Relaxed structures from a DFT study of the intrinsic stacking fault on (111) in a random zinc-blende Cd0.5Mg0.5Te alloy

They can include metastable forms and reference structures, such as a clean host or a free molecule. Learned potentials proposed many of the starting structures, and made any amorphous part.

The alloy (36 Cd, 36 Mg and 72 Te atoms), relaxed in r2SCAN:
144
Lattice="13.8125 -7.9747 0 0 15.9493 0 -2.3021 1.3291 22.5663" pbc="T T T"
Cd 2.291 -1.318 0.485
Cd 6.9 -1.319 0.491
Cd 11.529 -1.331 0.492
Mg 0.021 2.653 0.476
Mg 4.595 2.671 0.471
Mg 9.207 2.669 0.485
Mg 2.31 6.634 0.475
Mg 6.901 6.642 0.497
Mg 11.522 6.65 0.482
Cd -0.002 10.631 0.484
Cd 4.6 10.613 0.504
Cd 9.222 10.613 0.515
Te 6.903 -1.363 3.328
Te 11.522 -1.362 3.332
Te -0.021 2.672 3.282
Te 4.631 2.678 3.275
Te 9.182 2.672 3.291
Te 2.341 6.663 3.277
Te 6.908 6.655 3.307
Te 11.48 6.667 3.284
Te 0.021 10.65 3.324
Te 4.604 10.63 3.349
Te 2.291 14.592 3.324
Te 9.211 10.627 3.36
Cd 4.599 0.014 4.245
Cd 2.304 3.991 4.241
Mg 6.904 4.005 4.228
Mg 4.619 7.973 4.233
Mg 9.198 7.971 4.243
Mg 6.907 11.946 4.242
Mg 11.513 -4.003 4.257
Cd -0.013 0.006 4.266
Cd 9.213 0.006 4.254
Cd 11.501 3.995 4.257
Cd 0.017 7.97 4.257
Mg 2.312 11.955 4.256
Te 6.938 -3.968 7.044
Te 6.936 4.016 7.029
Te 4.582 8.003 7.035
Te 9.244 7.954 7.046
Te 11.485 -4.014 7.059
Te 4.573 0.025 7.081
Te 9.219 -0.031 7.091
Te 2.301 3.959 7.078
Te 11.509 4.021 7.097
Te 0.039 7.981 7.092
Te 2.268 11.948 7.056
Te -0.011 15.948 7.11
Mg 9.22 -2.671 8.017
Mg 2.283 1.324 8.007
Cd 6.911 1.347 7.997
Cd 11.522 1.337 8.02
Cd -0.015 5.302 8.027
Cd 4.611 5.331 8.001
Mg 9.207 5.324 8.005
Mg 2.317 9.318 8.018
Cd 6.922 9.301 7.991
Mg 11.504 9.299 8.01
Mg 0.004 13.295 8.004
Cd 4.6 13.284 7.989
Te 11.506 -6.616 10.812
Te 4.605 -2.659 10.827
Te 9.251 -2.682 10.816
Te 2.262 1.348 10.803
Te 6.909 1.337 10.834
Te 9.18 5.335 10.804
Te 4.599 5.365 10.843
Te 2.274 9.285 10.816
Te 6.942 9.289 10.834
Te -0.011 13.25 10.805
Te 11.546 1.304 10.862
Te -0.004 5.31 10.874
Mg 9.215 -5.316 11.764
Cd 6.931 -1.339 11.771
Mg 11.512 -1.34 11.777
Mg -0.015 2.657 11.762
Cd 4.584 2.674 11.753
Cd 9.23 2.668 11.777
Mg 2.289 6.649 11.759
Mg 6.905 6.649 11.761
Cd 11.509 6.653 11.769
Mg 0.01 10.626 11.777
Cd 4.603 10.611 11.758
Cd 2.283 14.624 11.765
Te 6.939 -1.344 14.614
Te 11.508 -1.303 14.58
Te -0.013 2.616 14.56
Te 9.244 2.645 14.617
Te 4.597 2.666 14.589
Te 11.506 6.642 14.617
Te 2.26 6.667 14.561
Te 6.935 6.672 14.558
Te -0.038 10.609 14.576
Te 9.181 10.615 14.565
Te 4.621 10.654 14.597
Te 2.26 14.634 14.603
Mg 6.917 -3.991 15.513
Cd 11.501 -3.987 15.516
Cd 4.605 -0.011 15.526
Mg 9.215 -0.002 15.527
Cd 2.275 3.997 15.531
Cd 6.918 4.001 15.513
Mg 11.517 3.995 15.53
Mg -0.013 7.975 15.538
Cd 4.596 7.967 15.518
Mg 9.215 7.98 15.516
Cd 2.279 11.95 15.529
Mg -0.023 15.949 15.546
Te 6.911 -3.989 18.31
Te 9.249 0.018 18.325
Te 6.906 4.001 18.349
Te 11.547 3.968 18.333
Te -0.001 7.968 18.342
Te 9.245 7.996 18.314
Te -0.005 15.947 18.349
Te 11.551 -4.008 18.358
Te 4.572 0.017 18.366
Te 2.26 3.973 18.372
Te 4.57 7.988 18.356
Te 2.263 11.935 18.371
Mg 11.523 -6.649 19.291
Cd 9.222 -2.659 19.278
Mg 2.278 1.327 19.29
Cd 6.918 1.321 19.29
Mg 11.529 1.331 19.283
Mg -0.005 5.334 19.3
Cd 4.584 5.316 19.31
Cd 9.234 5.324 19.287
Mg 2.28 9.295 19.298
Cd 6.912 9.296 19.293
Mg -0.005 13.302 19.274
Cd 4.595 13.279 19.278
Te 11.48 -6.627 22.094
Te 9.237 -2.68 22.119
Te 11.549 1.315 22.084
Te 2.295 1.367 22.091
Te 6.919 1.359 22.13
Te -0.001 5.318 22.109
Te 9.186 5.336 22.131
Te 2.306 9.263 22.102
Te 6.903 9.262 22.135
Te 0.005 13.294 22.074
Te 4.612 13.282 22.119
Te 4.601 5.319 22.157

The alloy (36 Cd, 36 Mg and 72 Te atoms), relaxed in r2SCAN:
144
Lattice="13.8125 -7.9747 0 0 15.9493 0 0 -2.6582 22.5662" pbc="T T T"
Cd 9.212 -5.31 0.498
Mg 2.313 -1.331 0.479
Mg 6.901 -1.308 0.474
Mg 11.517 -1.315 0.485
Mg 4.601 2.643 0.476
Cd 0.013 2.65 0.482
Mg 9.215 2.651 0.499
Cd 2.291 6.648 0.485
Cd 6.901 6.634 0.51
Cd 11.529 6.631 0.51
Mg 0.011 10.629 0.476
Cd 4.588 10.64 0.486
Te 9.208 -5.351 3.334
Te 2.279 -1.315 3.283
Te 6.934 -1.308 3.278
Te 11.486 -1.316 3.289
Te 0.011 2.622 3.322
Te 4.641 2.675 3.278
Te 9.213 2.666 3.309
Te 13.782 2.677 3.279
Te 2.319 6.664 3.323
Te 4.591 10.604 3.326
Te 6.908 6.647 3.355
Te 11.515 6.641 3.355
Cd 6.9 -3.975 4.243
Cd 4.605 0.004 4.242
Mg 9.208 0.017 4.23
Mg 6.922 3.987 4.23
Mg 11.503 3.985 4.24
Mg 9.213 7.957 4.246
Cd 11.519 -3.983 4.254
Mg 0.002 -0.014 4.258
Cd 13.802 0.009 4.26
Cd 2.316 3.982 4.252
Mg 4.612 7.967 4.257
Cd 2.286 11.967 4.265
Te 9.239 0.027 7.031
Te 6.885 4.015 7.032
Te 11.547 3.967 7.044
Te 9.242 7.992 7.047
Te 13.787 -8.001 7.059
Te 6.875 -3.964 7.08
Te 11.523 -4.019 7.091
Te 4.604 -0.029 7.079
Te 2.341 3.993 7.089
Te -0.001 8.008 7.099
Te 4.57 7.958 7.058
Te 2.29 11.96 7.109
Mg 11.523 -6.659 8.019
Mg 4.585 -2.665 8.006
Cd 9.213 -2.643 7.995
Cd 2.288 1.315 8.027
Cd 6.913 1.343 8
Mg 11.509 1.338 8.005
Cd 0.014 5.323 8.021
Mg 4.62 5.329 8.017
Cd 9.224 5.312 7.992
Mg 13.806 5.312 8.01
Mg 2.306 9.307 8.004
Cd 6.902 9.295 7.988
Te 11.552 -6.668 10.818
Te 4.562 -2.637 10.802
Te 9.211 -2.65 10.832
Te 11.482 1.349 10.803
Te 6.9 1.38 10.842
Te 4.576 5.298 10.816
Te 9.243 5.303 10.835
Te 13.807 5.348 10.813
Te 2.291 9.264 10.805
Te 6.907 9.303 10.826
Te 2.297 1.325 10.874
Te 0.036 5.293 10.862
Cd 6.886 -1.312 11.75
Cd 9.232 -5.325 11.771
Mg 2.285 -1.329 11.763
Cd 11.532 -1.318 11.775
Mg 0.001 2.648 11.778
Mg 4.59 2.662 11.76
Mg 9.207 2.662 11.761
Cd 13.811 2.667 11.768
Mg 2.313 6.641 11.776
Cd 6.904 6.625 11.761
Mg 11.515 6.647 11.767
Cd 4.586 10.639 11.763
Te 9.241 -5.331 14.614
Te 13.808 -5.293 14.581
Te 2.286 -1.373 14.56
Te 6.901 -1.323 14.585
Te 11.55 -1.343 14.615
Te 4.561 2.676 14.563
Te 9.238 2.68 14.559
Te 2.268 6.621 14.575
Te 11.48 6.624 14.568
Te 6.923 6.665 14.6
Te -0.001 10.628 14.617
Te 4.566 10.647 14.6
Cd 13.8 -7.977 15.519
Cd 6.909 -3.997 15.528
Mg 11.517 -3.988 15.526
Cd 4.578 0.004 15.528
Cd 9.223 0.009 15.513
Mg 2.286 3.988 15.537
Cd 6.899 3.975 15.516
Mg 11.519 3.988 15.515
Mg 0.012 7.981 15.529
Cd 4.581 7.967 15.532
Mg 9.218 7.972 15.516
Mg 2.283 11.959 15.545
Te 11.548 -3.963 18.324
Te 9.211 0.01 18.349
Te 2.294 3.984 18.341
Te 11.549 4.002 18.314
Te 0.043 7.957 18.332
Te 9.21 7.981 18.312
Te 2.303 11.958 18.348
Te 6.874 -3.964 18.368
Te 0.034 -0.021 18.362
Te 4.563 -0.02 18.368
Te 6.873 3.997 18.354
Te 4.562 7.958 18.375
Cd 11.523 -6.64 19.282
Mg 4.58 -2.66 19.306
Cd 9.219 -2.663 19.305
Mg 2.297 1.346 19.282
Cd 6.888 1.325 19.303
Cd 11.538 1.333 19.289
Mg 0.016 5.322 19.291
Mg 4.581 5.309 19.275
Cd 9.217 5.308 19.276
Mg 2.294 9.319 19.294
Cd 6.895 9.299 19.287
Mg 0.013 13.283 19.283
Te 11.52 -6.612 22.123
Te 4.6 -2.661 22.113
Te 13.787 -2.64 22.094
Te 2.335 1.318 22.084
Te 6.911 1.289 22.147
Te 11.512 1.292 22.133
Te 4.606 5.315 22.075
Te 9.217 5.308 22.115
Te 2.268 9.326 22.098
Te 6.903 9.338 22.128
Te 0.029 13.267 22.083
Te 9.212 -2.657 22.151

The alloy (36 Cd, 36 Mg and 72 Te atoms), relaxed in r2SCAN:
144
Lattice="13.8125 -7.9747 0 0 15.9493 0 2.3021 1.3291 22.5664" pbc="T T T"
Cd 13.829 -5.336 0.5
Cd 6.89 -1.315 0.491
Cd 11.523 -1.318 0.492
Mg 4.605 2.653 0.481
Mg 9.214 2.678 0.476
Mg 13.817 2.663 0.479
Cd 2.308 6.64 0.485
Mg 6.908 6.639 0.48
Mg 11.523 6.641 0.498
Cd 4.585 10.631 0.484
Cd 9.212 10.615 0.516
Mg 2.301 14.62 0.477
Te 13.817 -5.324 3.346
Te 6.894 -1.355 3.331
Te 11.513 -1.363 3.328
Te 4.578 2.672 3.286
Te 9.24 2.68 3.281
Te 13.786 2.67 3.284
Te 2.31 6.611 3.323
Te 6.945 6.666 3.282
Te 11.516 6.653 3.307
Te 4.619 10.65 3.323
Te 2.269 14.64 3.279
Te 9.212 10.632 3.36
Mg 11.518 -4.004 4.243
Cd 9.207 0.013 4.244
Cd 6.907 3.992 4.238
Mg 11.513 4.005 4.23
Mg 9.226 7.973 4.234
Mg 13.804 7.972 4.241
Cd 4.587 0.006 4.267
Cd 13.819 0.007 4.257
Mg 2.301 3.973 4.255
Cd 4.616 7.97 4.254
Cd 2.289 11.97 4.258
Mg 6.914 11.954 4.256
Te 11.545 -3.968 7.045
Te 11.542 4.016 7.031
Te 9.188 8.002 7.036
Te 13.85 7.955 7.045
Te 4.593 -0.001 7.111
Te 9.179 0.024 7.08
Te 13.825 -0.03 7.092
Te 2.276 3.962 7.057
Te 6.906 3.958 7.076
Te 4.642 7.981 7.09
Te 6.872 11.946 7.057
Te 2.301 11.997 7.097
Cd 9.205 -2.667 7.987
Mg 13.825 -2.67 8.019
Mg 2.296 1.326 8.01
Mg 6.888 1.323 8.005
Cd 11.516 1.346 7.998
Cd 4.59 5.302 8.026
Cd 9.215 5.329 8.001
Mg 13.812 5.326 8.006
Cd 2.316 9.313 8.022
Mg 6.922 9.317 8.017
Cd 11.527 9.301 7.992
Mg 4.609 13.295 8.004
Te 9.208 -2.66 10.826
Te 13.853 -2.681 10.818
Te 6.865 1.348 10.801
Te 11.513 1.336 10.834
Te 2.296 1.36 10.812
Te 13.783 5.335 10.805
Te 9.201 5.365 10.843
Te 6.876 9.285 10.815
Te 11.544 9.29 10.835
Te 4.591 13.25 10.805
Te 4.599 5.31 10.873
Te 2.336 9.279 10.863
Mg 13.817 -5.316 11.764
Cd 6.886 -1.325 11.763
Cd 11.533 -1.34 11.772
Mg 4.588 2.657 11.762
Cd 9.188 2.674 11.752
Cd 13.833 2.668 11.778
Mg 2.302 6.634 11.779
Mg 6.892 6.648 11.759
Mg 11.508 6.649 11.761
Mg 4.613 10.627 11.777
Cd 9.204 10.611 11.76
Cd 2.299 14.628 11.768
Te 13.785 -5.336 14.565
Te 6.867 -1.314 14.6
Te 11.545 -1.344 14.614
Te 4.592 2.615 14.559
Te 13.851 2.646 14.618
Te 9.207 2.667 14.587
Te 2.301 6.67 14.582
Te 6.866 6.667 14.562
Te 11.541 6.672 14.558
Te 4.568 10.61 14.575
Te 9.224 10.654 14.599
Te 2.3 14.617 14.617
Mg 11.522 -3.992 15.511
Mg 4.583 -0.002 15.546
Cd 9.21 -0.01 15.526
Mg 13.821 -0.001 15.527
Cd 2.293 3.984 15.516
Cd 6.884 3.995 15.526
Cd 11.526 4.003 15.517
Mg 4.591 7.976 15.537
Cd 9.203 7.966 15.519
Mg 13.821 7.979 15.516
Mg 2.313 11.971 15.53
Cd 6.881 11.954 15.532
Te 11.513 -3.99 18.307
Te 4.6 -0.005 18.349
Te 13.851 0.02 18.326
Te 4.6 7.97 18.341
Te 13.85 7.993 18.315
Te 2.342 11.945 18.333
Te 9.173 0.02 18.365
Te 2.337 3.961 18.359
Te 6.867 3.969 18.366
Te 11.513 4.004 18.353
Te 9.176 7.987 18.357
Te 6.861 11.941 18.374
Cd 9.199 -2.668 19.273
Cd 13.825 -2.659 19.273
Mg 2.314 1.322 19.295
Mg 6.88 1.327 19.296
Cd 11.519 1.322 19.289
Mg 4.597 5.331 19.28
Cd 9.187 5.314 19.311
Cd 13.842 5.325 19.296
Mg 2.319 9.307 19.284
Mg 6.883 9.296 19.286
Cd 11.52 9.295 19.293
Mg 4.595 13.305 19.295
Te 9.213 -2.66 22.112
Te 13.819 -2.663 22.113
Te 2.3 1.289 22.098
Te 6.868 1.347 22.1
Te 11.509 1.364 22.129
Te 4.63 5.297 22.082
Te 13.821 5.322 22.143
Te 2.315 9.338 22.086
Te 6.936 9.287 22.087
Te 11.521 9.263 22.136
Te 4.573 13.312 22.1
Te 9.204 5.312 22.158

The alloy (36 Cd, 36 Mg and 72 Te atoms), relaxed in r2SCAN:
144
Lattice="13.8125 -7.9747 0 0 15.9493 0 0 -2.6582 22.5668" pbc="T T T"
Cd 11.531 -6.67 0.478
Cd 4.585 -2.64 0.456
Cd 9.21 -2.643 0.489
Mg 2.303 1.334 0.472
Mg 6.9 1.334 0.488
Mg 11.514 1.342 0.484
Cd 0.021 5.323 0.464
Mg 4.604 5.309 0.484
Mg 9.214 5.294 0.5
Mg 13.808 5.324 0.491
Cd 2.298 9.308 0.464
Cd 6.899 9.278 0.489
Te 11.515 -6.687 3.321
Te 4.595 -2.655 3.295
Te 9.212 -2.626 3.33
Te 2.272 1.315 3.275
Te 6.932 1.351 3.294
Te 11.485 1.354 3.288
Te 0.007 5.323 3.304
Te 4.638 5.331 3.284
Te 9.215 5.311 3.309
Te 13.782 5.333 3.294
Te 2.328 9.293 3.306
Te 6.909 9.262 3.333
Cd 6.907 -3.999 4.245
Cd 4.608 0.02 4.246
Mg 9.209 0.021 4.24
Cd 2.324 3.984 4.246
Mg 6.914 3.994 4.224
Mg 11.509 3.991 4.237
Mg 4.604 7.961 4.249
Mg 9.214 7.956 4.235
Cd 11.514 -4.004 4.252
Mg 0.007 -0.007 4.252
Cd 13.8 0.019 4.259
Cd 2.282 11.966 4.263
Te 9.235 0.027 7.043
Te 6.886 4.016 7.031
Te 11.546 3.971 7.043
Te 9.24 7.99 7.04
Te 13.792 -7.998 7.056
Te 6.877 -3.972 7.084
Te 11.52 -4.022 7.092
Te 4.605 -0.023 7.085
Te 13.809 0.032 7.101
Te 2.338 3.993 7.085
Te 4.57 7.957 7.053
Te 2.292 11.959 7.109
Mg 11.522 -6.663 8.012
Mg 4.588 -2.664 8
Cd 9.212 -2.646 8.001
Cd 2.288 1.319 8.032
Cd 6.913 1.348 8.01
Mg 11.509 1.341 8.001
Cd 0.01 5.321 8.021
Mg 4.619 5.328 8.009
Cd 9.223 5.313 7.994
Mg 13.808 5.315 8.001
Mg 2.307 9.306 7.999
Cd 6.902 9.289 7.991
Te 11.551 -6.671 10.813
Te 9.21 -2.652 10.836
Te 4.564 -2.638 10.798
Te 11.483 1.349 10.801
Te 6.9 1.379 10.85
Te 4.574 5.297 10.809
Te 9.243 5.301 10.836
Te 13.809 5.348 10.806
Te 2.291 9.263 10.801
Te 6.906 9.299 10.828
Te 2.296 1.324 10.876
Te 0.034 5.291 10.862
Cd 9.232 -5.33 11.77
Mg 13.81 -5.328 11.777
Mg 2.287 -1.331 11.76
Cd 6.885 -1.314 11.754
Cd 11.531 -1.317 11.775
Mg 4.589 2.664 11.76
Mg 9.209 2.662 11.764
Mg 2.312 6.64 11.773
Cd 6.902 6.62 11.759
Mg 11.518 6.645 11.764
Cd 0 10.642 11.764
Cd 4.585 10.638 11.761
Te 9.241 -5.332 14.612
Te 13.808 -5.291 14.58
Te 2.29 -1.37 14.557
Te 6.903 -1.32 14.59
Te 11.547 -1.341 14.615
Te 4.561 2.68 14.561
Te 9.239 2.685 14.561
Te 2.265 6.623 14.572
Te 11.484 6.626 14.565
Te 6.921 6.665 14.597
Te 0 10.631 14.613
Te 4.566 10.648 14.598
Cd 13.804 -7.976 15.518
Cd 6.909 -3.998 15.528
Mg 11.516 -3.988 15.523
Cd 4.58 0.01 15.529
Cd 9.223 0.015 15.52
Mg 2.285 3.989 15.535
Cd 6.899 3.978 15.518
Mg 11.521 3.991 15.516
Mg 0.009 7.985 15.525
Cd 4.58 7.966 15.529
Mg 9.219 7.969 15.509
Mg 2.284 11.962 15.542
Te 11.545 -3.968 18.322
Te 2.294 3.981 18.339
Te 11.553 4.004 18.316
Te 0.037 7.958 18.328
Te 9.211 7.97 18.305
Te 2.306 11.959 18.344
Te 6.876 -3.97 18.367
Te 0.039 -0.022 18.361
Te 4.566 -0.015 18.369
Te 9.212 0.016 18.356
Te 6.871 3.997 18.355
Te 4.561 7.953 18.372
Cd 11.522 -6.646 19.266
Mg 4.584 -2.658 19.29
Cd 9.218 -2.664 19.293
Mg 2.299 1.347 19.286
Cd 6.887 1.326 19.311
Cd 11.54 1.337 19.296
Mg 0.014 5.321 19.272
Mg 4.579 5.308 19.276
Cd 9.217 5.303 19.277
Mg 2.292 9.318 19.275
Cd 6.898 9.291 19.274
Mg 0.018 13.284 19.283
Te 11.513 -6.654 22.102
Te 4.608 -2.61 22.091
Te 9.209 -2.614 22.132
Te 13.777 -2.637 22.07
Te 2.338 1.313 22.089
Te 11.518 1.336 22.142
Te 4.594 5.274 22.074
Te 9.215 5.267 22.114
Te 2.262 9.326 22.074
Te 6.904 9.294 22.111
Te 0.045 13.268 22.083
Te 6.909 1.33 22.156

The alloy (36 Cd, 36 Mg and 72 Te atoms), relaxed in r2SCAN:
144
Lattice="13.8125 -7.9747 0 0 15.9493 0 2.3021 1.3291 22.5663" pbc="T T T"
Cd 13.835 -2.659 0.473
Cd 9.208 -2.649 0.5
Mg 2.302 1.334 0.481
Mg 6.896 1.33 0.466
Mg 11.516 1.338 0.481
Mg 4.601 5.306 0.484
Mg 9.215 5.295 0.489
Mg 13.807 5.324 0.488
Cd 2.298 9.308 0.459
Cd 6.902 9.284 0.479
Cd 11.531 9.282 0.497
Cd 4.588 13.31 0.471
Te 9.213 -2.693 3.343
Te 13.817 -2.693 3.315
Te 2.27 1.346 3.286
Te 6.897 1.326 3.266
Te 11.515 1.362 3.284
Te 4.573 5.299 3.285
Te 9.237 5.335 3.295
Te 13.784 5.342 3.288
Te 2.305 9.308 3.299
Te 6.939 9.315 3.32
Te 11.52 9.299 3.345
Te 4.626 13.282 3.313
Mg 11.519 -3.996 4.238
Cd 9.212 0.002 4.24
Cd 13.808 -0.01 4.249
Cd 6.911 3.997 4.238
Mg 11.512 3.996 4.234
Mg 9.219 7.972 4.234
Mg 13.819 7.975 4.242
Cd 4.585 0.009 4.263
Mg 2.303 3.979 4.251
Cd 4.618 7.968 4.251
Cd 2.287 11.978 4.257
Mg 6.906 11.957 4.251
Te 11.543 -3.971 7.044
Te 11.538 4.013 7.037
Te 9.188 8.002 7.039
Te 13.85 7.957 7.048
Te 4.595 0 7.108
Te 9.181 0.02 7.078
Te 13.819 -0.033 7.089
Te 2.279 3.964 7.055
Te 6.907 3.963 7.079
Te 4.636 7.98 7.089
Te 6.872 11.947 7.055
Te 2.298 11.993 7.099
Cd 9.205 -2.669 7.99
Mg 13.824 -2.673 8.012
Mg 2.299 1.328 8.004
Mg 6.892 1.325 7.999
Cd 11.514 1.343 8.003
Cd 4.591 5.304 8.03
Cd 9.215 5.331 8.008
Mg 13.81 5.326 8.001
Cd 2.309 9.309 8.022
Mg 6.918 9.316 8.009
Cd 11.527 9.3 7.996
Mg 4.607 13.294 7.997
Te 9.209 -2.661 10.826
Te 13.855 -2.682 10.813
Te 6.867 1.349 10.796
Te 11.513 1.337 10.837
Te 2.299 1.361 10.808
Te 13.783 5.337 10.801
Te 9.203 5.367 10.848
Te 6.876 9.286 10.809
Te 11.546 9.29 10.838
Te 4.593 13.251 10.799
Te 4.599 5.312 10.875
Te 2.335 9.28 10.863
Mg 13.821 -5.316 11.763
Cd 6.887 -1.323 11.76
Cd 11.535 -1.341 11.769
Mg 4.591 2.657 11.76
Cd 9.188 2.674 11.754
Cd 13.833 2.672 11.778
Mg 2.301 6.634 11.777
Mg 11.511 6.649 11.765
Mg 6.892 6.651 11.759
Mg 4.614 10.628 11.772
Cd 9.203 10.609 11.758
Cd 2.301 14.629 11.764
Te 13.786 -5.337 14.564
Te 6.867 -1.316 14.598
Te 11.542 -1.346 14.611
Te 4.592 2.616 14.557
Te 13.848 2.646 14.618
Te 9.205 2.666 14.589
Te 2.297 6.67 14.58
Te 6.863 6.666 14.561
Te 11.541 6.67 14.563
Te 4.566 10.609 14.571
Te 9.222 10.652 14.596
Te 2.301 14.616 14.613
Mg 11.521 -3.993 15.507
Mg 4.584 -0.001 15.541
Cd 9.21 -0.011 15.526
Mg 13.817 -0.002 15.523
Cd 2.293 3.985 15.516
Cd 6.882 3.996 15.528
Cd 11.524 4 15.522
Mg 4.588 7.976 15.534
Cd 9.2 7.965 15.519
Mg 13.823 7.978 15.516
Mg 2.311 11.97 15.527
Cd 6.88 11.952 15.528
Te 11.514 -3.988 18.302
Te 4.604 -0.001 18.343
Te 13.848 0.02 18.322
Te 4.6 7.97 18.338
Te 13.858 7.993 18.316
Te 2.343 11.945 18.331
Te 9.178 0.023 18.365
Te 2.341 3.966 18.359
Te 6.869 3.973 18.368
Te 11.514 4.002 18.359
Te 9.176 7.988 18.356
Te 6.864 11.941 18.371
Cd 9.2 -2.666 19.266
Cd 13.825 -2.658 19.266
Mg 2.32 1.325 19.289
Mg 6.882 1.329 19.288
Cd 11.523 1.321 19.298
Mg 4.601 5.334 19.282
Cd 9.19 5.317 19.31
Cd 13.844 5.324 19.293
Mg 2.318 9.306 19.273
Mg 6.884 9.297 19.28
Cd 11.523 9.295 19.276
Mg 4.597 13.308 19.277
Te 9.205 -2.662 22.102
Te 13.814 -2.668 22.103
Te 2.344 1.31 22.09
Te 6.901 1.372 22.088
Te 11.513 1.365 22.139
Te 4.639 5.297 22.083
Te 13.821 5.32 22.138
Te 2.268 9.317 22.072
Te 6.899 9.261 22.079
Te 11.523 9.259 22.113
Te 4.568 13.316 22.076
Te 9.21 5.319 22.156

The alloy (36 Cd, 36 Mg and 72 Te atoms), relaxed in r2SCAN:
144
Lattice="13.8125 -7.9747 0 0 15.9493 0 -2.3021 1.3291 22.5661" pbc="T T T"
Cd 4.587 -2.644 0.483
Cd 9.211 -2.649 0.491
Mg 2.301 1.333 0.46
Mg 6.899 1.33 0.48
Mg 11.516 1.339 0.475
Cd 0.02 5.32 0.47
Mg 4.603 5.308 0.493
Mg 9.211 5.295 0.485
Cd 2.301 9.309 0.466
Cd 6.901 9.281 0.499
Cd 11.528 9.284 0.484
Mg -0.005 13.299 0.483
Te 9.209 -2.694 3.331
Te 2.295 1.33 3.259
Te 11.516 1.333 3.276
Te 6.908 1.359 3.284
Te -0.023 5.305 3.312
Te 4.631 5.338 3.295
Te 9.183 5.335 3.289
Te 2.338 9.323 3.308
Te 6.91 9.298 3.346
Te 11.485 9.314 3.329
Te 0.026 13.28 3.283
Te 4.605 13.258 3.327
Cd 4.605 -0.001 4.239
Cd 9.208 -0.004 4.248
Cd 2.313 3.994 4.247
Mg 6.907 3.994 4.231
Mg 4.61 7.973 4.235
Mg 9.207 7.967 4.243
Mg 2.299 11.962 4.247
Mg 6.907 11.953 4.238
Mg 11.512 -3.991 4.255
Cd 11.504 3.999 4.251
Cd 0.017 7.982 4.251
Cd -0.005 15.948 4.264
Te 6.936 -3.971 7.044
Te 6.934 4.013 7.035
Te 4.582 8.001 7.04
Te 9.244 7.957 7.049
Te 11.489 -4.01 7.06
Te 4.578 0.019 7.076
Te 9.217 -0.031 7.087
Te 2.306 3.961 7.086
Te 11.51 4.019 7.093
Te 0.033 7.983 7.089
Te 2.269 11.946 7.051
Te -0.003 15.945 7.109
Mg 9.219 -2.672 8.01
Mg 2.29 1.322 8.003
Cd 6.911 1.343 8
Cd 11.518 1.337 8.022
Cd -0.011 5.306 8.03
Cd 4.614 5.331 8.011
Mg 9.208 5.324 7.998
Mg 2.314 9.318 8.011
Cd 6.921 9.3 7.996
Mg 11.51 9.3 8
Mg 0.006 13.292 7.998
Cd 4.599 13.281 7.99
Te 11.508 -6.614 10.805
Te 9.249 -2.682 10.812
Te 2.263 1.349 10.8
Te 6.908 1.336 10.835
Te 9.18 5.336 10.798
Te 2.271 9.286 10.811
Te 6.941 9.29 10.838
Te -0.012 13.25 10.8
Te 4.603 13.288 10.827
Te 11.542 1.306 10.862
Te -0.005 5.313 10.875
Te 4.599 5.366 10.851
Mg 9.218 -5.315 11.762
Cd 6.93 -1.341 11.769
Mg 11.508 -1.34 11.776
Mg -0.015 2.657 11.759
Cd 4.584 2.673 11.757
Cd 9.228 2.672 11.776
Mg 6.908 6.649 11.764
Mg 2.288 6.651 11.76
Cd 11.509 6.655 11.763
Mg 0.008 10.628 11.774
Cd 4.599 10.609 11.758
Cd 2.281 14.625 11.762
Te 6.94 -1.345 14.611
Te 11.507 -1.305 14.579
Te -0.011 2.616 14.556
Te 9.246 2.646 14.616
Te 4.602 2.666 14.592
Te 11.51 6.642 14.612
Te 2.26 6.665 14.562
Te 6.938 6.67 14.562
Te -0.037 10.609 14.572
Te 9.183 10.613 14.563
Te 4.62 10.651 14.596
Te 2.264 14.633 14.6
Mg 6.917 -3.993 15.506
Cd 11.503 -3.99 15.516
Cd 4.607 -0.012 15.528
Mg 9.214 -0.001 15.522
Cd 2.278 3.995 15.53
Cd 6.922 4.001 15.522
Mg 11.52 3.996 15.527
Mg -0.015 7.975 15.534
Cd 4.597 7.964 15.518
Mg 9.22 7.978 15.516
Cd 2.278 11.951 15.528
Mg -0.019 15.949 15.542
Te 6.906 -3.988 18.302
Te -0.001 0 18.345
Te 9.243 0.024 18.321
Te 11.547 3.973 18.33
Te -0.006 7.971 18.338
Te 9.248 7.994 18.315
Te 11.55 -4.008 18.359
Te 4.573 0.019 18.367
Te 2.26 3.97 18.371
Te 6.908 4.003 18.358
Te 4.568 7.986 18.355
Te 2.258 11.939 18.371
Mg 11.524 -6.65 19.285
Cd 9.219 -2.656 19.258
Mg 2.279 1.326 19.292
Cd 6.915 1.323 19.297
Mg 11.527 1.334 19.273
Mg -0.004 5.337 19.286
Cd 4.581 5.315 19.308
Cd 9.236 5.326 19.295
Mg 2.277 9.297 19.281
Cd 6.912 9.296 19.276
Mg -0.008 13.307 19.274
Cd 4.592 13.28 19.273
Te 11.547 -6.666 22.086
Te 9.211 -2.666 22.093
Te 11.481 1.347 22.071
Te 2.304 1.367 22.094
Te 6.907 1.366 22.137
Te 0.036 5.304 22.089
Te 9.215 5.322 22.141
Te 2.296 9.261 22.081
Te 6.912 9.26 22.112
Te -0.035 13.314 22.072
Te 4.599 13.282 22.11
Te 4.602 5.315 22.152
